Relaxed structures: AlN

In AlN, one Al atom in 27 was replaced by Li, Mn or Co. All runs used one cell of 54 atoms, in which the atoms and the lattice relaxed.

Li substituting for Al in AlN (F-43m), 1 in 27, spin-polarized, relaxed in r2SCAN (our DFT code):
{"group": "F-43m", "cell": {"a": 13.138}, "sites": [["Al", "16e", 0.1666, 0.1666, 0.3334], ["Al", "16e", 0.1667, 0.1667, 0.6667], ["Al", "24f", 0, 0, 0.3332], ["Al", "48h", 0.001, 0.167, 0.833], ["Li", "4a", 0, 0, 0], ["N", "4d", 0.25, 0.25, 0.75], ["N", "16e", "1/12", "1/12", "5/12"], ["N", "16e", 0.0903, 0.0903, 0.0903], ["N", "24g", 0.0834, 0.25, 0.25], ["N", "48h", 0.0836, 0.0836, 0.7497]]}

Li substituting for Al in AlN (F-43m), 1 in 27, spin-polarized, relaxed in PBEsol (our DFT code):
{"group": "F-43m", "cell": {"a": 13.159}, "sites": [["Al", "16e", 0.1666, 0.1666, 0.3334], ["Al", "16e", 0.1667, 0.1667, 0.6667], ["Al", "24f", 0, 0, 0.3332], ["Al", "48h", 0.001, 0.1668, 0.8332], ["Li", "4a", 0, 0, 0], ["N", "4d", 0.25, 0.25, 0.75], ["N", "16e", 0.0833, 0.0833, 0.4167], ["N", "16e", 0.09, 0.09, 0.09], ["N", "24g", 0.0835, 0.25, 0.25], ["N", "48h", 0.0836, 0.0836, 0.7497]]}

Li substituting for Al in AlN (F-43m), 1 in 27, spin-polarized, relaxed in r2SCAN+rVV10 (our DFT code):
{"group": "F-43m", "cell": {"a": 13.123}, "sites": [["Al", "16e", 0.1666, 0.1666, 0.3334], ["Al", "16e", 0.1667, 0.1667, 0.6667], ["Al", "24f", 0, 0, 0.3332], ["Al", "48h", 0.0011, 0.167, 0.833], ["Li", "4a", 0, 0, 0], ["N", "4d", 0.25, 0.25, 0.75], ["N", "16e", 0.0833, 0.0833, 0.4167], ["N", "16e", 0.0901, 0.0901, 0.0901], ["N", "24g", 0.0834, 0.25, 0.25], ["N", "48h", 0.0836, 0.0836, 0.7497]]}

Mn substituting for Al in AlN (F-43m), 1 in 27, spin-polarized, relaxed in r2SCAN (our DFT code):
{"group": "F-43m", "cell": {"a": 13.132}, "sites": [["Al", "16e", 0.1667, 0.1667, 0.6667], ["Al", "16e", 0.1667, 0.1667, 0.3333], ["Al", "24f", 0, 0, 0.3333], ["Al", "48h", 0.0004, 0.1672, 0.8328], ["Mn", "4a", 0, 0, 0], ["N", "4d", 0.25, 0.25, 0.75], ["N", "16e", 0.0833, 0.0833, 0.4167], ["N", "16e", 0.0865, 0.0865, 0.0865], ["N", "24g", 0.0833, 0.25, 0.25], ["N", "48h", 0.0834, 0.0834, 0.7499]]}

Mn substituting for Al in AlN (F-43m), 1 in 27, spin-polarized, relaxed in PBEsol (our DFT code):
{"group": "F-43m", "cell": {"a": 13.146}, "sites": [["Al", "16e", 0.1666, 0.1666, 0.6666], ["Al", "16e", 0.1667, 0.1667, 0.3333], ["Al", "24f", 0, 0, 0.3334], ["Al", "48h", 0.0005, 0.167, 0.833], ["Mn", "4a", 0, 0, 0], ["N", "4d", 0.25, 0.25, 0.75], ["N", "16e", 0.0833, 0.0833, 0.4167], ["N", "16e", 0.0855, 0.0855, 0.0855], ["N", "24g", 0.0833, 0.25, 0.25], ["N", "48h", 0.0834, 0.0834, 0.7498]]}

Mn substituting for Al in AlN (F-43m), 1 in 27, spin-polarized, relaxed in r2SCAN+rVV10 (our DFT code):
{"group": "F-43m", "cell": {"a": 13.116}, "sites": [["Al", "16e", 0.1667, 0.1667, 0.6667], ["Al", "16e", 0.1667, 0.1667, 0.3333], ["Al", "24f", 0, 0, 0.3333], ["Al", "48h", 0.0004, 0.1672, 0.8328], ["Mn", "4a", 0, 0, 0], ["N", "4d", 0.25, 0.25, 0.75], ["N", "16e", 0.0833, 0.0833, 0.4167], ["N", "16e", 0.0865, 0.0865, 0.0865], ["N", "24g", 0.0833, 0.25, 0.25], ["N", "48h", 0.0834, 0.0834, 0.7499]]}

Co substituting for Al in AlN (F-43m), 1 in 27, spin-polarized, relaxed in r2SCAN (our DFT code):
{"group": "F-43m", "cell": {"a": 13.121}, "sites": [["Al", "16e", 0.1667, 0.1667, 0.6667], ["Al", "16e", 0.1667, 0.1667, 0.3333], ["Al", "24f", 0, 0, 0.3333], ["Al", "48h", 0.0004, 0.1669, 0.8331], ["Co", "4a", 0, 0, 0], ["N", "4d", 0.25, 0.25, 0.75], ["N", "16e", "1/12", "1/12", "5/12"], ["N", "16e", 0.0854, 0.0854, 0.0854], ["N", "24g", 0.0833, 0.25, 0.25], ["N", "48h", 0.0834, 0.0834, 0.7499]]}

Co substituting for Al in AlN (F-43m), 1 in 27, spin-polarized, relaxed in PBEsol (our DFT code):
{"group": "F-43m", "cell": {"a": 13.14}, "sites": [["Al", "16e", 0.1667, 0.1667, 0.6667], ["Al", "16e", 0.1667, 0.1667, 0.3333], ["Al", "24f", 0, 0, 0.3333], ["Al", "48h", 0.0005, 0.1668, 0.8332], ["Co", "4a", 0, 0, 0], ["N", "4d", 0.25, 0.25, 0.75], ["N", "16e", 0.0833, 0.0833, 0.4167], ["N", "16e", 0.0849, 0.0849, 0.0849], ["N", "24g", 0.0832, 0.25, 0.25], ["N", "48h", 0.0834, 0.0834, 0.7499]]}

Co substituting for Al in AlN (F-43m), 1 in 27, spin-polarized, relaxed in r2SCAN+rVV10 (our DFT code):
{"group": "F-43m", "cell": {"a": 13.106}, "sites": [["Al", "16e", 0.1667, 0.1667, 0.6667], ["Al", "16e", 0.1667, 0.1667, 0.3333], ["Al", "24f", 0, 0, 0.3333], ["Al", "48h", 0.0004, 0.1669, 0.8331], ["Co", "4a", 0, 0, 0], ["N", "4d", 0.25, 0.25, 0.75], ["N", "16e", "1/12", "1/12", "5/12"], ["N", "16e", 0.0854, 0.0854, 0.0854], ["N", "24g", 0.0833, 0.25, 0.25], ["N", "48h", 0.0834, 0.0834, 0.7499]]}

Co substituting for Al in AlN (F-43m), 1 in 27, spin-polarized, relaxed in LDA (CP2K):
{"group": "F-43m", "cell": {"a": 13.006}, "sites": [["Al", "16e", 0.1667, 0.1667, 0.6667], ["Al", "16e", 0.1667, 0.1667, 0.3333], ["Al", "24f", 0, 0, 0.3333], ["Al", "48h", 0.0005, 0.1669, 0.8331], ["Co", "4a", 0, 0, 0], ["N", "4d", 0.25, 0.25, 0.75], ["N", "16e", 0.0833, 0.0833, 0.4167], ["N", "16e", 0.0851, 0.0851, 0.0851], ["N", "24g", 0.0832, 0.25, 0.25], ["N", "48h", 0.0834, 0.0834, 0.7499]]}
